Relaxed surfaces of NpOSe (P4/nmm)

Miller indices refer to the conventional cell with roughly a = 3.9 Å, c = 7.0 Å. A slab's termination, or an adsorbate's site, needn't be the most stable one. Unless it was free, the lattice is the bulk crystal's, which may come from another functional.

A (001) slab (4 Np, 4 O and 4 Se atoms, net moment 12 μB), relaxed in r2SCAN:
12
Lattice="3.8761 0 0 0 3.8983 0 0 0 27.4794" pbc="T T F"
Se 2.907 0.975 7.587
Np 0.969 2.924 8.944
O 0.969 0.975 10.208
O 2.907 2.924 10.249
Np 2.907 0.975 11.513
Se 0.969 2.924 12.797
Se 2.907 0.975 14.683
Np 0.969 2.924 15.966
O 0.969 0.975 17.23
O 2.907 2.924 17.272
Np 2.907 0.975 18.536
Se 0.969 2.924 19.892

A (111) slab (10 Np, 10 O and 10 Se atoms, net moment 30 μB), relaxed in r2SCAN:
30
Lattice="5.4974 0 0 -2.733 7.5506 0 0 0 27.1603" pbc="T T F"
Se 2.718 1.912 7.874
Np -0.039 0.751 8.002
O -1.504 6.68 8.534
O 1.457 6.677 8.532
Se -0.026 3.729 8.829
Np 2.723 4.888 9.281
Np -0.023 7.228 10.16
Se -0.036 0.962 10.774
O -1.43 5.555 11.019
O 1.378 5.557 11.019
Se 2.717 2.646 11.324
Np -0.029 3.865 11.812
Np 2.722 6.253 12.797
Se -0.026 7.426 13.197
O -1.423 4.548 13.58
O 1.361 4.55 13.581
Se -0.037 1.672 13.963
Np 2.713 2.845 14.364
Np -0.034 5.233 15.348
Se 2.718 6.451 15.836
O 1.367 3.542 16.141
O 4.056 3.54 16.141
Se 2.706 0.585 16.386
Np -0.04 1.87 17.001
Np 2.712 4.21 17.879
Se -0.037 5.369 18.331
O 1.442 2.418 18.626
O 3.978 2.421 18.628
Np 2.709 0.796 19.159
Se 2.717 7.186 19.287

A (100) slab (6 Np, 6 O and 6 Se atoms, net moment 18 μB), relaxed in r2SCAN:
18
Lattice="3.8761 0 0 0 7.0325 0 0 0 25.0458" pbc="T T F"
Se 0.969 2.525 7.581
O 2.907 6.535 7.63
Np 0.969 5.54 7.94
Np 2.907 1.284 9.408
O 0.969 7.008 9.559
Se 2.907 4.356 9.748
Se 0.969 2.519 11.53
O 2.907 6.998 11.524
Np 0.969 5.75 11.654
Np 2.907 1.283 13.392
O 0.969 0.035 13.522
Se 2.907 4.514 13.516
Se 0.969 2.676 15.297
O 2.907 0.024 15.486
Np 0.969 5.748 15.638
Np 2.907 1.493 17.105
O 0.969 0.498 17.416
Se 2.907 4.507 17.465

A (201) slab (12 Np, 12 O and 12 Se atoms, net moment 36 μB), relaxed in r2SCAN with the first 14 atoms held:
36
Lattice="3.8761 0 0 0 14.5953 0 0 0 26.5806" pbc="T T F"
O 0.969 6.015 11.417
O 2.907 13.275 11.407
Np 0.969 14.538 11.757
Se 2.907 8.476 12.099
Se 0.969 2.996 12.603
Np 2.907 11.529 12.945
O 2.907 5.457 13.285
O 0.969 12.792 13.296
Np 0.969 6.72 13.635
Se 2.907 0.658 13.978
Se 0.969 9.773 14.481
Np 2.907 3.711 14.824
O 0.969 4.974 15.174
O 2.907 12.234 15.163
O 2.907 0.872 7.268
Np 0.969 1.198 8.122
Se 2.907 9.626 8.307
Se 0.969 4.053 8.802
O 0.969 13.586 9.084
Np 2.907 12.375 9.331
O 2.907 6.703 9.639
Np 0.969 7.821 9.858
Se 2.907 1.589 10.277
Se 0.969 10.795 10.769
Np 2.907 4.828 10.903
Np 0.969 13.421 15.677
Se 2.907 7.454 15.812
Se 0.969 2.064 16.304
Np 2.907 10.427 16.723
O 0.969 11.546 16.942
Np 0.969 5.874 17.25
O 2.907 4.662 17.496
Se 2.907 14.195 17.778
Se 0.969 8.622 18.273
Np 2.907 2.455 18.459
O 0.969 2.781 19.313

A (101) slab (8 Np, 8 O and 8 Se atoms, net moment 24 μB), relaxed in r2SCAN:
24
Lattice="3.8761 0 0 0 8.0407 0 0 0 28.1475" pbc="T T F"
Se 2.907 0.693 7.659
O 2.907 5.535 8.173
Np 0.969 6.779 8.691
Np 2.907 3.589 9.258
O 0.969 4.628 9.77
Se 0.969 1.513 10.256
Se 2.907 6.941 11.045
O 2.907 3.797 11.522
Np 0.969 4.932 12.144
Np 2.907 1.696 12.615
O 0.969 2.855 13.227
Se 0.969 7.685 13.662
Se 2.907 5.098 14.485
O 2.907 1.887 14.92
Np 0.969 3.046 15.533
Np 2.907 7.851 16.003
O 0.969 0.945 16.626
Se 0.969 5.842 17.103
Se 2.907 3.229 17.892
O 2.907 0.114 18.377
Np 0.969 1.153 18.89
Np 2.907 6.004 19.456
O 0.969 7.247 19.974
Se 0.969 4.049 20.489
